Relaxed structures from a DFT study of SiBr4 adsorbed on bare C54-TiSi2(001)

They can include metastable forms and reference structures, such as a clean host or a free molecule. Learned potentials proposed many of the starting structures, and made any amorphous part.

A slab (4 Br, 65 Si and 32 Ti atoms), relaxed in r2SCAN+rVV10 with the first 48 atoms held:
101
Lattice="12.5473 0 0 -1.763 12.492 0 0 0 27" pbc="T T F"
Si 4.962 0.254 5
Ti 2.242 0.781 5
Si 12.07 1.307 5
Si 9.447 1.816 5
Ti 6.727 2.342 5
Si 4.008 2.869 5
Si 1.384 3.377 5
Ti 11.212 3.904 5
Si 8.493 4.43 5
Si 5.869 4.939 5
Ti 3.15 5.465 5
Si 0.43 5.992 5
Si 10.354 6.5 5
Ti 7.635 7.027 5
Si 4.915 7.553 5
Si 2.292 8.062 5
Ti -0.428 8.588 5
Si 9.4 9.115 5
Si 6.776 9.623 5
Ti 4.057 10.15 5
Si 1.337 10.676 5
Si -1.286 11.184 5
Ti 8.542 11.711 5
Si 5.822 12.238 5
Ti 0 0 7.127
Si 9.828 0.527 7.127
Si 7.204 1.035 7.127
Ti 4.485 1.562 7.127
Si 1.765 2.088 7.127
Si 11.689 2.596 7.127
Ti 8.97 3.123 7.127
Si 6.25 3.65 7.127
Si 3.627 4.158 7.127
Ti 0.907 4.684 7.127
Si 10.735 5.211 7.127
Si 8.112 5.719 7.127
Ti 5.392 6.246 7.127
Si 2.673 6.773 7.127
Si 0.049 7.281 7.127
Ti 9.877 7.808 7.127
Si 7.157 8.334 7.127
Si 4.534 8.842 7.127
Ti 1.815 9.369 7.127
Si -0.905 9.896 7.127
Si 9.019 10.404 7.127
Ti 6.299 10.931 7.127
Si 3.58 11.457 7.127
Si 0.956 11.965 7.127
Si 0.903 1.077 9.248
Ti 2.682 3.134 9.226
Si 4.476 5.189 9.234
Ti 11.661 6.242 9.246
Ti 8.105 9.358 9.243
Si 3.542 0.578 9.306
Ti 10.744 1.56 9.348
Si 8.052 2.075 9.263
Si 5.412 2.595 9.254
Si -0.041 3.694 9.288
Si 9.883 4.192 9.256
Ti 7.192 4.677 9.306
Si 1.839 5.692 9.309
Si 8.93 6.813 9.287
Si 6.317 7.3 9.273
Si 0.911 8.284 9.272
Si 10.829 8.795 9.283
Si 5.374 9.873 9.284
Si 2.729 10.427 9.309
Ti 0.029 10.935 9.345
Si 9.882 11.429 9.255
Si 7.242 11.904 9.283
Ti 4.525 12.487 9.306
Ti 3.592 7.824 9.387
Si 4.115 6.28 11.32
Si -0.511 12.445 11.347
Si 11.262 0.047 11.383
Ti 8.57 0.737 11.361
Si 5.737 1.414 11.35
Si 3.096 1.964 11.432
Ti 0.394 2.384 11.396
Si 10.236 3.08 11.387
Si 7.696 3.208 11.393
Ti 4.969 3.891 11.39
Si 2.255 4.328 11.435
Si -0.439 5.008 11.434
Ti 9.349 5.503 11.399
Si 6.666 6.082 11.357
Si 11.184 7.476 11.421
Si 8.567 8.164 11.438
Si 0.575 9.435 11.353
Ti 10.404 10.113 11.387
Si 7.688 10.584 11.442
Si 5.066 11.077 11.371
Ti 1.393 6.974 11.493
Ti 5.857 8.566 11.493
Ti 2.215 11.803 11.508
Si 3.107 9.344 11.573
Br 2.096 11.805 13.968
Br 1.858 6.935 14.092
Br 5.563 8.231 14.102
Si 3.243 8.919 14.082
Br 3.112 9.32 16.312

A slab (4 Br, 65 Si and 32 Ti atoms), relaxed in r2SCAN+rVV10 with the first 48 atoms held:
101
Lattice="12.5473 0 0 -1.763 12.492 0 0 0 27" pbc="T T F"
Si 4.962 0.254 5
Ti 2.242 0.781 5
Si 12.07 1.307 5
Si 9.447 1.816 5
Ti 6.727 2.342 5
Si 4.008 2.869 5
Si 1.384 3.377 5
Ti 11.212 3.904 5
Si 8.493 4.43 5
Si 5.869 4.939 5
Ti 3.15 5.465 5
Si 0.43 5.992 5
Si 10.354 6.5 5
Ti 7.635 7.027 5
Si 4.915 7.553 5
Si 2.292 8.062 5
Ti -0.428 8.588 5
Si 9.4 9.115 5
Si 6.776 9.623 5
Ti 4.057 10.15 5
Si 1.337 10.676 5
Si -1.286 11.184 5
Ti 8.542 11.711 5
Si 5.822 12.238 5
Ti 0 0 7.127
Si 9.828 0.527 7.127
Si 7.204 1.035 7.127
Ti 4.485 1.562 7.127
Si 1.765 2.088 7.127
Si 11.689 2.596 7.127
Ti 8.97 3.123 7.127
Si 6.25 3.65 7.127
Si 3.627 4.158 7.127
Ti 0.907 4.684 7.127
Si 10.735 5.211 7.127
Si 8.112 5.719 7.127
Ti 5.392 6.246 7.127
Si 2.673 6.773 7.127
Si 0.049 7.281 7.127
Ti 9.877 7.808 7.127
Si 7.157 8.334 7.127
Si 4.534 8.842 7.127
Ti 1.815 9.369 7.127
Si -0.905 9.896 7.127
Si 9.019 10.404 7.127
Ti 6.299 10.931 7.127
Si 3.58 11.457 7.127
Si 0.956 11.965 7.127
Si 0.919 1.058 9.245
Ti 10.746 1.572 9.249
Ti 2.695 3.118 9.239
Ti 7.199 4.671 9.239
Si 4.471 5.186 9.238
Si 8.967 6.744 9.247
Si 7.211 11.992 9.249
Ti 6.274 0 9.302
Si 3.543 0.547 9.31
Si 8.025 2.117 9.283
Si 5.413 2.614 9.253
Si -0.027 3.641 9.265
Si 9.922 4.132 9.282
Si 1.844 5.697 9.312
Ti 11.663 6.235 9.288
Si 6.324 7.234 9.32
Ti 3.607 7.807 9.345
Si 0.893 8.306 9.28
Si 10.791 8.855 9.291
Si 5.385 9.871 9.281
Si 2.734 10.419 9.306
Ti 0.028 10.935 9.323
Si 9.857 11.484 9.315
Ti 8.088 9.37 9.352
Si 5.749 1.443 11.343
Si 4.146 6.341 11.308
Si -0.535 12.392 11.329
Si 11.187 0.319 11.423
Ti 8.48 0.814 11.391
Si 3.144 1.862 11.407
Ti 0.448 2.343 11.416
Si 10.281 2.843 11.411
Si 7.665 3.424 11.418
Ti 4.932 3.898 11.411
Si 2.248 4.37 11.406
Si -0.346 4.843 11.364
Ti 9.474 5.446 11.401
Si 6.764 5.874 11.431
Si 11.17 7.642 11.372
Si 8.581 7.855 11.351
Si 0.574 9.488 11.352
Si 7.579 10.887 11.356
Si 4.995 11.049 11.352
Ti 1.368 6.994 11.516
Ti 5.858 8.536 11.517
Si 3.157 9.184 11.528
Ti 10.314 10.164 11.551
Ti 2.252 11.737 11.553
Si 3.322 8.965 13.93
Br 10.269 10.168 13.965
Br 2.073 11.812 13.997
Br 1.774 6.946 14.071
Br 5.814 8.354 14.066

A slab (4 Br, 65 Si and 32 Ti atoms), relaxed in r2SCAN+rVV10 with the first 48 atoms held:
101
Lattice="12.5473 0 0 -1.763 12.492 0 0 0 27" pbc="T T F"
Si 4.962 0.254 5
Ti 2.242 0.781 5
Si 12.07 1.307 5
Si 9.447 1.816 5
Ti 6.727 2.342 5
Si 4.008 2.869 5
Si 1.384 3.377 5
Ti 11.212 3.904 5
Si 8.493 4.43 5
Si 5.869 4.939 5
Ti 3.15 5.465 5
Si 0.43 5.992 5
Si 10.354 6.5 5
Ti 7.635 7.027 5
Si 4.915 7.553 5
Si 2.292 8.062 5
Ti -0.428 8.588 5
Si 9.4 9.115 5
Si 6.776 9.623 5
Ti 4.057 10.15 5
Si 1.337 10.676 5
Si -1.286 11.184 5
Ti 8.542 11.711 5
Si 5.822 12.238 5
Ti 0 0 7.127
Si 9.828 0.527 7.127
Si 7.204 1.035 7.127
Ti 4.485 1.562 7.127
Si 1.765 2.088 7.127
Si 11.689 2.596 7.127
Ti 8.97 3.123 7.127
Si 6.25 3.65 7.127
Si 3.627 4.158 7.127
Ti 0.907 4.684 7.127
Si 10.735 5.211 7.127
Si 8.112 5.719 7.127
Ti 5.392 6.246 7.127
Si 2.673 6.773 7.127
Si 0.049 7.281 7.127
Ti 9.877 7.808 7.127
Si 7.157 8.334 7.127
Si 4.534 8.842 7.127
Ti 1.815 9.369 7.127
Si -0.905 9.896 7.127
Si 9.019 10.404 7.127
Ti 6.299 10.931 7.127
Si 3.58 11.457 7.127
Si 0.956 11.965 7.127
Si 1.839 5.714 9.249
Ti 11.651 6.253 9.241
Si 0.901 8.305 9.246
Ti 8.095 9.37 9.244
Ti 4.523 12.483 9.243
Si 3.561 0.515 9.308
Si 0.907 1.081 9.26
Ti 10.757 1.563 9.343
Si 8.063 2.061 9.253
Si 5.426 2.559 9.305
Si -0.031 3.697 9.308
Si 9.878 4.188 9.257
Ti 7.182 4.69 9.344
Si 4.484 5.198 9.279
Si 8.928 6.821 9.29
Si 6.304 7.323 9.255
Ti 3.607 7.811 9.291
Si 10.819 8.805 9.286
Si 5.355 9.928 9.289
Si 2.745 10.417 9.28
Ti 0.02 10.928 9.328
Si 9.879 11.428 9.253
Si 7.241 11.918 9.289
Ti 2.71 3.111 9.354
Si 2.119 4.55 11.341
Si 0.533 9.43 11.342
Si -0.51 12.429 11.326
Si 11.24 0.036 11.375
Ti 8.572 0.744 11.391
Si 5.829 1.23 11.411
Si 10.247 3.071 11.377
Si 7.713 3.179 11.366
Ti 9.364 5.51 11.395
Si 6.666 6.211 11.367
Si 4.103 6.387 11.374
Ti 1.397 7.012 11.394
Si 11.22 7.466 11.441
Ti 5.786 8.63 11.413
Si 3.09 9.197 11.371
Ti 10.389 10.113 11.388
Si 7.651 10.571 11.45
Si 4.991 11.251 11.415
Si 3.233 1.711 11.512
Ti 0.374 2.374 11.481
Ti 5.017 3.903 11.473
Si -0.484 5.07 11.454
Si 8.518 8.17 11.451
Ti 2.246 11.68 11.501
Br 4.802 3.847 14.003
Br 1.735 11.764 14.031
Si 3.047 1.825 14.075
Br 0.583 2.332 14.077
Br 3.182 1.851 16.354

A slab (4 Br, 65 Si and 32 Ti atoms), relaxed in r2SCAN+rVV10 with the first 48 atoms held:
101
Lattice="12.5473 0 0 -1.763 12.492 0 0 0 27" pbc="T T F"
Si 4.962 0.254 5
Ti 2.242 0.781 5
Si 12.07 1.307 5
Si 9.447 1.816 5
Ti 6.727 2.342 5
Si 4.008 2.869 5
Si 1.384 3.377 5
Ti 11.212 3.904 5
Si 8.493 4.43 5
Si 5.869 4.939 5
Ti 3.15 5.465 5
Si 0.43 5.992 5
Si 10.354 6.5 5
Ti 7.635 7.027 5
Si 4.915 7.553 5
Si 2.292 8.062 5
Ti -0.428 8.588 5
Si 9.4 9.115 5
Si 6.776 9.623 5
Ti 4.057 10.15 5
Si 1.337 10.676 5
Si -1.286 11.184 5
Ti 8.542 11.711 5
Si 5.822 12.238 5
Ti 0 0 7.127
Si 9.828 0.527 7.127
Si 7.204 1.035 7.127
Ti 4.485 1.562 7.127
Si 1.765 2.088 7.127
Si 11.689 2.596 7.127
Ti 8.97 3.123 7.127
Si 6.25 3.65 7.127
Si 3.627 4.158 7.127
Ti 0.907 4.684 7.127
Si 10.735 5.211 7.127
Si 8.112 5.719 7.127
Ti 5.392 6.246 7.127
Si 2.673 6.773 7.127
Si 0.049 7.281 7.127
Ti 9.877 7.808 7.127
Si 7.157 8.334 7.127
Si 4.534 8.842 7.127
Ti 1.815 9.369 7.127
Si -0.905 9.896 7.127
Si 9.019 10.404 7.127
Ti 6.299 10.931 7.127
Si 3.58 11.457 7.127
Si 0.956 11.965 7.127
Si 9.89 4.156 9.243
Si 8.949 6.768 9.249
Ti 3.599 7.818 9.236
Ti 6.271 0.004 9.302
Si 3.563 0.497 9.315
Si 0.951 0.989 9.325
Ti 10.774 1.55 9.335
Si 8.067 2.084 9.285
Si 5.424 2.642 9.275
Ti 2.686 3.147 9.321
Si -0.009 3.649 9.284
Ti 7.19 4.705 9.269
Si 4.457 5.247 9.328
Si 1.832 5.753 9.253
Ti 11.663 6.239 9.299
Si 6.312 7.286 9.256
Si 0.865 8.364 9.291
Si 10.809 8.843 9.251
Ti 8.081 9.356 9.281
Si 5.373 9.89 9.253
Si 2.758 10.373 9.318
Ti 0.04 10.926 9.277
Si 9.842 11.434 9.252
Si 7.197 11.978 9.284
Si 10.295 3.041 11.344
Si 2.205 4.627 11.348
Si 6.681 6.106 11.339
Si 5.01 11.041 11.346
Si 11.222 0.051 11.367
Si 5.89 1.488 11.364
Si 3.455 1.857 11.36
Ti 0.494 2.329 11.416
Si 7.72 3.335 11.351
Si -0.359 4.84 11.411
Ti 9.418 5.457 11.375
Si 4.037 6.614 11.437
Ti 1.327 7.055 11.417
Si 11.137 7.641 11.354
Si 8.55 7.905 11.362
Ti 5.874 8.591 11.403
Si 3.166 9.021 11.432
Si 0.45 9.595 11.426
Ti 10.182 10.061 11.391
Si 7.544 10.757 11.362
Ti 2.338 11.681 11.491
Si -0.651 11.923 11.52
Ti 8.519 0.797 11.557
Ti 5.003 3.973 11.569
Si 2.256 0.754 12.902
Br 8.597 0.817 13.978
Br 4.817 3.925 13.988
Br 0.814 2.026 14.229
Br 2.066 12.19 14.271

A slab (4 Br, 65 Si and 32 Ti atoms), relaxed in rev-vdW-DF2 with the first 48 atoms held:
101
Lattice="12.6175 0 0 -1.7729 12.5619 0 0 0 27.1512" pbc="T T F"
Si 4.99 0.255 5.028
Ti 2.255 0.785 5.028
Si 12.138 1.314 5.028
Si 9.5 1.826 5.028
Ti 6.765 2.355 5.028
Si 4.03 2.885 5.028
Si 1.392 3.396 5.028
Ti 11.275 3.926 5.028
Si 8.541 4.455 5.028
Si 5.902 4.967 5.028
Ti 3.168 5.496 5.028
Si 0.432 6.026 5.028
Si 10.412 6.536 5.028
Ti 7.678 7.066 5.028
Si 4.942 7.595 5.028
Si 2.305 8.107 5.028
Ti -0.43 8.636 5.028
Si 9.453 9.166 5.028
Si 6.814 9.677 5.028
Ti 4.08 10.207 5.028
Si 1.344 10.736 5.028
Si -1.293 11.247 5.028
Ti 8.59 11.777 5.028
Si 5.855 12.306 5.028
Ti 0 0 7.167
Si 9.883 0.53 7.167
Si 7.244 1.041 7.167
Ti 4.51 1.571 7.167
Si 1.775 2.1 7.167
Si 11.755 2.611 7.167
Ti 9.02 3.141 7.167
Si 6.285 3.67 7.167
Si 3.647 4.181 7.167
Ti 0.912 4.71 7.167
Si 10.795 5.24 7.167
Si 8.157 5.751 7.167
Ti 5.422 6.281 7.167
Si 2.688 6.811 7.167
Si 0.049 7.322 7.167
Ti 9.932 7.852 7.167
Si 7.197 8.381 7.167
Si 4.559 8.892 7.167
Ti 1.825 9.421 7.167
Si -0.91 9.951 7.167
Si 9.069 10.462 7.167
Ti 6.334 10.992 7.167
Si 3.6 11.521 7.167
Si 0.961 12.032 7.167
Si 0.907 1.076 9.322
Si 8.108 2.09 9.308
Si 5.428 2.615 9.334
Si 9.934 4.204 9.308
Si 4.502 5.248 9.343
Si 1.837 5.755 9.301
Ti 11.717 6.29 9.297
Si 8.988 6.847 9.337
Si 6.347 7.341 9.31
Ti 3.626 7.854 9.318
Si 0.907 8.362 9.304
Si 10.876 8.859 9.335
Ti 8.146 9.416 9.303
Si 5.403 9.947 9.316
Si 2.758 10.454 9.344
Si 9.942 11.498 9.305
Si 7.274 11.984 9.33
Ti 4.55 12.552 9.336
Si 3.593 0.517 9.351
Ti 10.811 1.57 9.385
Ti 2.715 3.136 9.397
Si -0.023 3.712 9.36
Ti 7.225 4.713 9.376
Ti 0.025 10.991 9.367
Si 11.294 0.065 11.437
Ti 8.597 0.75 11.424
Si 5.814 1.383 11.423
Si 10.325 3.064 11.442
Si 7.762 3.234 11.439
Si 2.157 4.587 11.407
Ti 9.433 5.528 11.449
Si 6.702 6.178 11.432
Si 0.543 9.524 11.415
Ti 10.439 10.181 11.444
Si 5.072 11.175 11.432
Si -0.507 12.463 11.406
Ti 0.397 2.384 11.541
Ti 4.998 3.941 11.536
Si -0.467 5.079 11.513
Si 4.1 6.505 11.456
Ti 1.388 7.062 11.456
Si 11.264 7.534 11.5
Si 8.598 8.177 11.505
Ti 5.852 8.644 11.467
Si 3.14 9.191 11.46
Si 7.69 10.664 11.506
Ti 2.288 11.753 11.545
Si 3.216 1.715 11.554
Br 0.549 2.422 14.113
Br 4.807 3.916 14.086
Br 2.031 11.846 14.074
Si 3.099 1.891 14.179
Br 3.155 1.862 16.482

A slab (4 Br, 65 Si and 32 Ti atoms), relaxed in vdW-DF2 with the first 48 atoms held:
101
Lattice="12.8861 0 0 -1.8106 12.8293 0 0 0 27.729" pbc="T T F"
Si 5.096 0.261 5.135
Ti 2.303 0.802 5.135
Si 12.396 1.342 5.135
Si 9.702 1.865 5.135
Ti 6.909 2.405 5.135
Si 4.116 2.946 5.135
Si 1.421 3.468 5.135
Ti 11.515 4.009 5.135
Si 8.722 4.55 5.135
Si 6.028 5.072 5.135
Ti 3.235 5.613 5.135
Si 0.442 6.154 5.135
Si 10.634 6.676 5.135
Ti 7.841 7.217 5.135
Si 5.048 7.757 5.135
Si 2.354 8.28 5.135
Ti -0.44 8.82 5.135
Si 9.654 9.361 5.135
Si 6.959 9.883 5.135
Ti 4.166 10.424 5.135
Si 1.373 10.964 5.135
Si -1.321 11.486 5.135
Ti 8.773 12.027 5.135
Si 5.979 12.568 5.135
Ti 0 0 7.319
Si 10.093 0.541 7.319
Si 7.399 1.063 7.319
Ti 4.606 1.604 7.319
Si 1.813 2.144 7.319
Si 12.005 2.666 7.319
Ti 9.212 3.207 7.319
Si 6.419 3.749 7.319
Si 3.725 4.27 7.319
Ti 0.931 4.811 7.319
Si 11.025 5.352 7.319
Si 8.331 5.873 7.319
Ti 5.538 6.415 7.319
Si 2.745 6.956 7.319
Si 0.05 7.478 7.319
Ti 10.144 8.019 7.319
Si 7.35 8.559 7.319
Si 4.656 9.081 7.319
Ti 1.864 9.622 7.319
Si -0.929 10.163 7.319
Si 9.262 10.685 7.319
Ti 6.469 11.226 7.319
Si 3.677 11.766 7.319
Si 0.982 12.288 7.319
Si 3.689 0.532 9.526
Si 0.937 1.052 9.512
Ti 11.034 1.613 9.531
Si 8.27 2.183 9.473
Si 5.508 2.677 9.529
Ti 2.777 3.207 9.518
Si -0.018 3.763 9.528
Si 10.213 4.218 9.493
Ti 7.393 4.804 9.531
Si 1.869 5.852 9.463
Si 9.337 6.919 9.5
Si 6.382 7.503 9.479
Ti 3.701 8.021 9.531
Si 1.028 8.53 9.476
Si 10.943 9.126 9.495
Si 5.518 10.178 9.462
Ti 0.005 11.233 9.524
Si 10.087 11.822 9.487
Si 7.415 12.232 9.5
Ti 4.631 12.825 9.506
Si 4.681 5.365 9.602
Ti -0.898 6.429 9.599
Ti 8.296 9.616 9.617
Si 2.723 10.678 9.6
Si 7.823 7.098 11.394
Si -0.414 8.947 11.373
Si 11.676 0.237 11.649
Ti 8.68 0.798 11.55
Si 5.958 1.434 11.618
Si 3.273 1.764 11.627
Si 7.818 3.339 11.625
Si 2.415 4.772 11.576
Ti 9.801 5.52 11.634
Ti 1.481 7.179 11.64
Ti 5.909 8.848 11.635
Ti 10.503 10.534 11.63
Si 4.976 11.263 11.588
Si -0.439 12.665 11.601
Ti 0.517 2.397 11.743
Si 10.346 2.969 11.69
Si -0.118 4.95 11.72
Si 4.427 6.616 11.697
Si 2.949 9.431 11.699
Ti 5.007 3.933 11.829
Si 7.467 11.123 11.806
Ti 2.403 12.117 11.819
Si 11.815 6.919 12.569
Si 8.472 9.15 12.558
Br 0.492 2.325 14.41
Br 5.298 4.087 14.357
Br 2.064 11.958 14.403
Si 3.167 1.84 14.938
Br 3.076 1.771 17.247

A slab (4 Br, 65 Si and 32 Ti atoms), relaxed in optB88-vdW with the first 48 atoms held:
101
Lattice="12.6778 0 0 -1.7814 12.6219 0 0 0 27.2808" pbc="T T F"
Si 5.014 0.257 5.052
Ti 2.265 0.789 5.052
Si 12.195 1.321 5.052
Si 9.545 1.835 5.052
Ti 6.797 2.366 5.052
Si 4.05 2.899 5.052
Si 1.398 3.412 5.052
Ti 11.329 3.945 5.052
Si 8.581 4.476 5.052
Si 5.93 4.99 5.052
Ti 3.183 5.522 5.052
Si 0.434 6.054 5.052
Si 10.462 6.568 5.052
Ti 7.714 7.1 5.052
Si 4.966 7.632 5.052
Si 2.316 8.146 5.052
Ti -0.433 8.677 5.052
Si 9.498 9.21 5.052
Si 6.847 9.723 5.052
Ti 4.099 10.256 5.052
Si 1.351 10.787 5.052
Si -1.299 11.3 5.052
Ti 8.631 11.833 5.052
Si 5.883 12.365 5.052
Ti 0 0 7.201
Si 9.93 0.532 7.201
Si 7.279 1.046 7.201
Ti 4.532 1.578 7.201
Si 1.783 2.11 7.201
Si 11.811 2.623 7.201
Ti 9.063 3.156 7.201
Si 6.315 3.688 7.201
Si 3.665 4.201 7.201
Ti 0.916 4.733 7.201
Si 10.847 5.265 7.201
Si 8.196 5.779 7.201
Ti 5.448 6.311 7.201
Si 2.701 6.843 7.201
Si 0.049 7.357 7.201
Ti 9.98 7.889 7.201
Si 7.231 8.421 7.201
Si 4.581 8.934 7.201
Ti 1.834 9.466 7.201
Si -0.914 9.999 7.201
Si 9.113 10.512 7.201
Ti 6.364 11.045 7.201
Si 3.617 11.576 7.201
Si 0.966 12.089 7.201
Si 8.157 2.097 9.347
Si 9.977 4.229 9.348
Si 1.846 5.774 9.342
Ti 11.774 6.323 9.329
Si 6.374 7.375 9.345
Si 0.913 8.407 9.343
Ti 8.185 9.458 9.332
Si 9.996 11.547 9.345
Si 3.608 0.527 9.386
Si 0.905 1.085 9.361
Ti 10.863 1.577 9.438
Si 5.455 2.625 9.369
Ti 2.725 3.154 9.432
Si -0.023 3.74 9.407
Ti 7.264 4.73 9.431
Si 4.532 5.256 9.374
Si 9.032 6.891 9.383
Ti 3.642 7.893 9.382
Si 10.926 8.891 9.378
Si 5.428 10 9.355
Si 2.762 10.522 9.378
Ti 0.022 11.048 9.415
Si 7.311 12.027 9.369
Ti 4.576 12.608 9.378
Si 11.346 0.029 11.486
Ti 8.656 0.74 11.451
Si 5.844 1.398 11.453
Si 10.384 3.114 11.49
Si 7.828 3.217 11.492
Si 2.143 4.599 11.456
Ti 9.473 5.565 11.483
Si 6.743 6.233 11.476
Si 4.145 6.463 11.482
Ti 1.414 7.098 11.484
Ti 5.856 8.678 11.493
Si 3.124 9.31 11.494
Si 0.539 9.553 11.466
Ti 10.5 10.219 11.48
Si 5.125 11.223 11.479
Si -0.53 12.542 11.451
Si 3.236 1.734 11.579
Ti 0.389 2.4 11.587
Ti 5.038 3.946 11.58
Si -0.482 5.164 11.591
Si 11.34 7.537 11.569
Si 8.606 8.274 11.585
Si 7.742 10.658 11.584
Ti 2.287 11.833 11.584
Br 4.928 3.905 14.136
Br 2.083 11.939 14.137
Br 0.494 2.401 14.156
Si 3.113 1.897 14.258
Br 3.137 1.913 16.562

The free adsorbate (4 Br and 1 Si atoms), relaxed in optB88-vdW:
5
pbc="F F F"
Si 0 0 0
Br -1.545 -0.969 -1.253
Br 1.927 0.014 -1.085
Br -0.61 2.079 0.446
Br 0.228 -1.124 1.892

A slab (4 Br, 65 Si and 32 Ti atoms), relaxed in rev-vdW-DF2 with the first 48 atoms held:
101
Lattice="12.6175 0 0 -1.7729 12.5619 0 0 0 27.1512" pbc="T T F"
Si 4.99 0.255 5.028
Ti 2.255 0.785 5.028
Si 12.138 1.314 5.028
Si 9.5 1.826 5.028
Ti 6.765 2.355 5.028
Si 4.03 2.885 5.028
Si 1.392 3.396 5.028
Ti 11.275 3.926 5.028
Si 8.541 4.455 5.028
Si 5.902 4.967 5.028
Ti 3.168 5.496 5.028
Si 0.432 6.026 5.028
Si 10.412 6.536 5.028
Ti 7.678 7.066 5.028
Si 4.942 7.595 5.028
Si 2.305 8.107 5.028
Ti -0.43 8.636 5.028
Si 9.453 9.166 5.028
Si 6.814 9.677 5.028
Ti 4.08 10.207 5.028
Si 1.344 10.736 5.028
Si -1.293 11.247 5.028
Ti 8.59 11.777 5.028
Si 5.855 12.306 5.028
Ti 0 0 7.167
Si 9.883 0.53 7.167
Si 7.244 1.041 7.167
Ti 4.51 1.571 7.167
Si 1.775 2.1 7.167
Si 11.755 2.611 7.167
Ti 9.02 3.141 7.167
Si 6.285 3.67 7.167
Si 3.647 4.181 7.167
Ti 0.912 4.71 7.167
Si 10.795 5.24 7.167
Si 8.157 5.751 7.167
Ti 5.422 6.281 7.167
Si 2.688 6.811 7.167
Si 0.049 7.322 7.167
Ti 9.932 7.852 7.167
Si 7.197 8.381 7.167
Si 4.559 8.892 7.167
Ti 1.825 9.421 7.167
Si -0.91 9.951 7.167
Si 9.069 10.462 7.167
Ti 6.334 10.992 7.167
Si 3.6 11.521 7.167
Si 0.961 12.032 7.167
Ti 6.307 0.003 9.343
Si 8.12 2.092 9.336
Si 5.458 2.647 9.327
Si -0.005 3.675 9.333
Si 9.936 4.177 9.294
Ti 7.232 4.728 9.322
Si 1.839 5.775 9.307
Ti 11.728 6.276 9.345
Si 9.007 6.811 9.302
Si 6.335 7.326 9.306
Ti 3.619 7.86 9.292
Si 0.877 8.412 9.339
Si 10.863 8.891 9.303
Ti 8.127 9.408 9.328
Si 5.411 9.951 9.306
Ti 0.039 10.989 9.331
Si 9.9 11.504 9.304
Si 7.233 12.042 9.339
Si 3.586 0.503 9.37
Si 0.953 1 9.38
Ti 10.835 1.559 9.38
Ti 2.7 3.163 9.367
Si 4.49 5.267 9.376
Si 2.767 10.434 9.363
Si 11.276 0.067 11.437
Si 5.914 1.464 11.434
Si 3.463 1.888 11.423
Si 10.347 3.045 11.413
Si 7.754 3.344 11.418
Si 2.203 4.629 11.422
Ti 9.462 5.486 11.425
Si 6.724 6.143 11.407
Si 11.203 7.677 11.424
Si 8.592 7.963 11.436
Ti 10.239 10.117 11.441
Si 7.595 10.8 11.432
Si 5.043 11.124 11.417
Ti 0.47 2.355 11.476
Si -0.379 4.888 11.471
Si 4.069 6.623 11.494
Ti 1.34 7.09 11.463
Ti 5.897 8.641 11.451
Si 3.175 9.092 11.489
Si 0.486 9.65 11.492
Ti 2.371 11.755 11.542
Ti 8.569 0.796 11.61
Ti 5.04 3.985 11.616
Si -0.673 12 11.573
Si 2.26 0.76 12.958
Br 8.654 0.819 14.034
Br 4.856 3.939 14.038
Br 0.777 2.055 14.272
Br 2.093 12.235 14.315

A slab (4 Br, 65 Si and 32 Ti atoms), relaxed in vdW-DF2 with the first 48 atoms held:
101
Lattice="12.8861 0 0 -1.8106 12.8293 0 0 0 27.729" pbc="T T F"
Si 5.096 0.261 5.135
Ti 2.303 0.802 5.135
Si 12.396 1.342 5.135
Si 9.702 1.865 5.135
Ti 6.909 2.405 5.135
Si 4.116 2.946 5.135
Si 1.421 3.468 5.135
Ti 11.515 4.009 5.135
Si 8.722 4.55 5.135
Si 6.028 5.072 5.135
Ti 3.235 5.613 5.135
Si 0.442 6.154 5.135
Si 10.634 6.676 5.135
Ti 7.841 7.217 5.135
Si 5.048 7.757 5.135
Si 2.354 8.28 5.135
Ti -0.44 8.82 5.135
Si 9.654 9.361 5.135
Si 6.959 9.883 5.135
Ti 4.166 10.424 5.135
Si 1.373 10.964 5.135
Si -1.321 11.486 5.135
Ti 8.773 12.027 5.135
Si 5.979 12.568 5.135
Ti 0 0 7.319
Si 10.093 0.541 7.319
Si 7.399 1.063 7.319
Ti 4.606 1.604 7.319
Si 1.813 2.144 7.319
Si 12.005 2.666 7.319
Ti 9.212 3.207 7.319
Si 6.419 3.749 7.319
Si 3.725 4.27 7.319
Ti 0.931 4.811 7.319
Si 11.025 5.352 7.319
Si 8.331 5.873 7.319
Ti 5.538 6.415 7.319
Si 2.745 6.956 7.319
Si 0.05 7.478 7.319
Ti 10.144 8.019 7.319
Si 7.35 8.559 7.319
Si 4.656 9.081 7.319
Ti 1.864 9.622 7.319
Si -0.929 10.163 7.319
Si 9.262 10.685 7.319
Ti 6.469 11.226 7.319
Si 3.677 11.766 7.319
Si 0.982 12.288 7.319
Si 10.171 11.687 9.41
Si 1.003 1.117 9.515
Si 8.297 2.174 9.508
Si 5.538 2.672 9.486
Ti 2.788 3.203 9.514
Si 10.204 4.256 9.475
Ti 7.376 4.834 9.503
Si 4.611 5.348 9.501
Si 1.884 5.824 9.511
Ti -0.903 6.416 9.54
Si 9.198 7.012 9.498
Si 6.443 7.488 9.474
Si 0.871 8.552 9.52
Si 11.195 9.009 9.533
Si 7.324 12.361 9.481
Ti 4.658 12.826 9.535
Si 3.617 0.528 9.56
Ti 11.052 1.556 9.601
Si -0.009 3.701 9.563
Ti 3.7 8.019 9.556
Ti 8.251 9.687 9.589
Si 5.386 10.165 9.552
Si 2.91 10.769 9.572
Ti -0.034 11.272 9.57
Si 1.812 9.684 11.48
Si 8.951 12.217 11.466
Si 0.466 -0.001 11.581
Si 6.011 1.494 11.57
Si 10.53 3.12 11.619
Si 7.913 3.412 11.588
Si 2.248 4.631 11.634
Ti 9.635 5.596 11.593
Si 6.896 6.324 11.592
Si 8.811 8.173 11.644
Ti 10.684 10.366 11.617
Si 6.441 11.218 11.554
Si 3.429 1.827 11.676
Si 4.089 6.426 11.667
Ti 1.368 7.122 11.654
Ti 5.933 8.713 11.659
Ti 5.149 3.986 11.797
Ti 8.723 0.934 11.871
Si 11.297 7.838 11.895
Ti 2.467 12.158 11.87
Ti 0.612 2.567 11.958
Si -0.733 5.705 12.199
Si 0.09 11.104 12.539
Si 3.55 8.47 12.667
Si 2.181 0.645 13.362
Br 3.552 11.897 14.095
Br 8.868 0.998 14.31
Br -0.232 2.947 14.277
Br 5.174 4.028 14.275
